Relaxed crystal structures

Cu2ZnGeTeSe3 (P1), relaxed in r2SCAN+rVV10:
{"group": "P1", "cell": {"a": 5.679, "b": 5.683, "c": 6.902, "alpha": 114.08, "beta": 114.16, "gamma": 89.72}, "sites": [["Cu", "1a", 0.764, 0.236, 0], ["Zn", "1a", 0.233, 0.7613, -0.0034], ["Cu", "1a", 0.4948, 0.4956, 0.4741], ["Ge", "1a", 0.9785, 0.981, 0.4822], ["Te", "1a", 0.3794, 0.3675, 0.742], ["Se", "1a", 0.8546, 0.8659, 0.7319], ["Se", "1a", 0.1109, 0.6152, 0.2373], ["Se", "1a", 0.6208, 0.1198, 0.2355]]}

Ag2CdSiTeSe3 (P1), relaxed in r2SCAN+rVV10:
{"group": "P1", "cell": {"a": 6.026, "b": 6.187, "c": 7.082, "alpha": 115.19, "beta": 115.49, "gamma": 89.77}, "sites": [["Ag", "1a", 0.772, 0.228, 0], ["Cd", "1a", 0.1966, 0.7712, -0.0398], ["Ag", "1a", 0.37, 0.4816, 0.4452], ["Si", "1a", 0.915, 0.9863, 0.4598], ["Te", "1a", 0.3056, 0.3253, 0.7322], ["Se", "1a", 0.7973, 0.8503, 0.6632], ["Se", "1a", 0.0298, 0.6768, 0.2191], ["Se", "1a", 0.6031, 0.1278, 0.2478]]}
